Relaxed surfaces of Li5Cu2Si2 (P-3m1)

Miller indices refer to the conventional cell with roughly a = 4.1 Å, c = 8.0 Å. A slab's termination, or an adsorbate's site, needn't be the most stable one. Unless it was free, the lattice is the bulk crystal's, which may come from another functional.

A (0001) slab (2 Cu, 5 Li and 2 Si atoms), relaxed in RPBE:
9
Lattice="4.1748 0 0 -2.0874 3.6154 0 0 0 21.2818" pbc="T T F"
Li 2.087 1.205 7.091
Cu 0 0 8.243
Si 0 2.41 8.488
Li 2.087 1.205 9.649
Li 0 0 10.641
Li 0 2.41 11.633
Si 2.087 1.205 12.794
Cu 0 0 13.039
Li 0 2.41 14.191

A (0001) slab with H added as an adsorbate (6 Cu, 1 H, 15 Li and 6 Si atoms), relaxed in RPBE with the first 15 atoms held:
28
Lattice="0 7.2309 0 -6.2621 3.6154 0 0 0 21.2818" pbc="T T F"
Li -2.087 1.205 5.841
Li -4.175 4.821 5.841
Li 0 4.821 5.841
Cu 0 0 6.993
Cu -2.087 3.615 6.993
Cu -4.175 7.231 6.993
Si -4.175 2.41 7.238
Si 0 2.41 7.238
Si -2.087 6.026 7.238
Li -2.087 1.205 8.399
Li -4.175 4.821 8.399
Li 0 4.821 8.399
Li 0 0 9.391
Li -2.087 3.615 9.391
Li -4.175 7.231 9.391
Li -4.161 2.433 10.36
Li 0 2.353 10.391
Li -2.101 6.048 10.36
Si -2.099 1.228 11.528
Si -4.163 4.844 11.528
Si 0 4.795 11.579
Cu 0 0.062 11.812
Cu -2.086 3.632 11.779
Cu -4.177 7.248 11.779
Li -4.146 2.445 12.915
Li 0 2.419 12.934
H 0 5.974 12.851
Li -2.116 6.061 12.915

A (0001) slab with H added as an adsorbate (6 Cu, 1 H, 15 Li and 6 Si atoms), relaxed in RPBE with the first 15 atoms held:
28
Lattice="0 7.2309 0 -6.2621 3.6154 0 0 0 21.2818" pbc="T T F"
Li -2.087 1.205 5.841
Li -4.175 4.821 5.841
Li 0 4.821 5.841
Cu 0 0 6.993
Cu -2.087 3.615 6.993
Cu -4.175 7.231 6.993
Si -4.175 2.41 7.238
Si 0 2.41 7.238
Si -2.087 6.026 7.238
Li -2.087 1.205 8.399
Li -4.175 4.821 8.399
Li 0 4.821 8.399
Li 0 0 9.391
Li -2.087 3.615 9.391
Li -4.175 7.231 9.391
Li -4.195 2.423 10.354
Li 0 2.385 10.351
Li -2.067 6.039 10.354
Si -2.124 1.227 11.423
Si -4.138 4.843 11.423
Si 0 4.779 11.419
Cu -2.088 3.617 11.771
Cu -4.174 7.233 11.771
Cu 0 0.003 11.869
Li 0 2.259 12.977
Li -4.314 2.49 12.982
Li -1.949 6.106 12.982
H 0 7.213 13.494

A (0001) slab with OH added as an adsorbate (6 Cu, 1 H, 15 Li, 1 O and 6 Si atoms), relaxed in RPBE with the first 15 atoms held:
29
Lattice="0 7.2309 0 -6.2621 3.6154 0 0 0 21.2818" pbc="T T F"
Li -2.087 1.205 5.841
Li -4.175 4.821 5.841
Li 0 4.821 5.841
Cu 0 0 6.993
Cu -2.087 3.615 6.993
Cu -4.175 7.231 6.993
Si -4.175 2.41 7.238
Si 0 2.41 7.238
Si -2.087 6.026 7.238
Li -2.087 1.205 8.399
Li -4.175 4.821 8.399
Li 0 4.821 8.399
Li 0 0 9.391
Li -2.087 3.615 9.391
Li -4.175 7.231 9.391
Li -0.042 2.435 10.606
Li -2.044 6.05 10.606
Li -4.175 9.591 10.606
Si -4.174 4.82 11.254
Cu -2.069 3.604 11.817
Si 0 4.82 11.754
Cu -0.018 7.22 11.817
Cu -4.174 7.25 11.818
Si -2.087 8.435 11.752
Li -4.175 3.161 13.496
Li -5.609 5.646 13.498
Li -2.741 5.645 13.499
O -4.175 4.817 14.547
H -4.175 4.816 15.516

A (0001) slab (6 Cu, 15 Li and 6 Si atoms), relaxed in RPBE with the first 15 atoms held:
27
Lattice="0 7.2309 0 -6.2621 3.6154 0 0 0 21.2818" pbc="T T F"
Li -2.087 1.205 5.841
Li -4.175 4.821 5.841
Li 0 4.821 5.841
Cu 0 0 6.993
Cu -2.087 3.615 6.993
Cu -4.175 7.231 6.993
Si -4.175 2.41 7.238
Si 0 2.41 7.238
Si -2.087 6.026 7.238
Li -2.087 1.205 8.399
Li -4.175 4.821 8.399
Li 0 4.821 8.399
Li 0 0 9.391
Li -2.087 3.615 9.391
Li -4.175 7.231 9.391
Li -4.175 2.411 10.356
Li 0 2.411 10.356
Li -2.087 6.026 10.357
Si -2.087 1.206 11.522
Si -4.174 4.822 11.525
Si 0 4.821 11.524
Cu 0 0.001 11.778
Cu -2.087 3.617 11.778
Cu -4.174 7.232 11.778
Li -4.175 2.412 12.925
Li 0 2.412 12.925
Li -2.088 6.026 12.926
